Relaxed point defects in Rh2Pt (Pnma)

Each is one defect in a periodic cell, named by the atoms that it adds and removes. Nearby atoms may have rearranged, and its site needn't be the most stable one. Unless it was free, the lattice is the bulk crystal's, which may come from another functional.

Ge in place of one Rh atom (GePt16Rh31), relaxed in r2SCAN:
48
Lattice="-5.4418 -7.6913 0 5.4418 -7.6913 0 5.4418 0 8.1613" pbc="T T T"
Rh 0.672 -14.421 0.653
Pt -2.029 -10.57 0.708
Rh 0.675 -10.57 0.673
Pt 3.413 -10.581 0.708
Pt -2.041 -6.73 0.694
Rh 0.674 -6.73 0.672
Pt 3.42 -6.73 0.696
Rh 0.675 -2.889 0.673
Rh -0.68 -12.496 2.018
Rh 4.762 -8.655 2.018
Rh -0.673 -8.646 2.018
Rh -0.673 -4.814 2.018
Rh 2.045 -12.5 2.059
Rh 2.042 -8.651 2.061
Rh 2.042 -4.808 2.061
Rh 2.045 -0.96 2.059
Pt 0.686 -10.578 3.383
Rh 3.39 -10.582 3.397
Rh -2.041 -6.73 3.408
Pt 0.689 -6.73 3.407
Rh 3.381 -6.73 3.406
Pt 6.127 -6.73 3.376
Pt 0.686 -2.881 3.383
Rh 3.39 -2.877 3.397
Rh 2.035 -12.515 4.757
Pt 4.747 -12.496 4.78
Pt -0.695 -8.656 4.78
Rh 2.054 -8.66 4.754
Pt 4.758 -8.649 4.776
Rh 7.477 -8.636 4.757
Rh 2.054 -4.8 4.754
Pt 4.758 -4.811 4.776
Rh 3.39 -14.421 6.095
Rh 3.399 -10.576 6.101
Rh 6.12 -10.583 6.138
Rh 0.676 -6.73 6.149
Rh 3.406 -6.73 6.096
Rh 3.399 -2.883 6.101
Rh 6.12 -2.876 6.138
Ge 6.119 -6.73 6.181
Rh 4.764 -12.488 7.489
Pt 2.039 -8.658 7.462
Pt 7.475 -8.653 7.463
Rh 4.778 -8.64 7.481
Pt 2.039 -4.801 7.462
Rh 4.778 -4.819 7.481
Pt 7.475 -4.807 7.463
Rh 4.764 -0.971 7.489
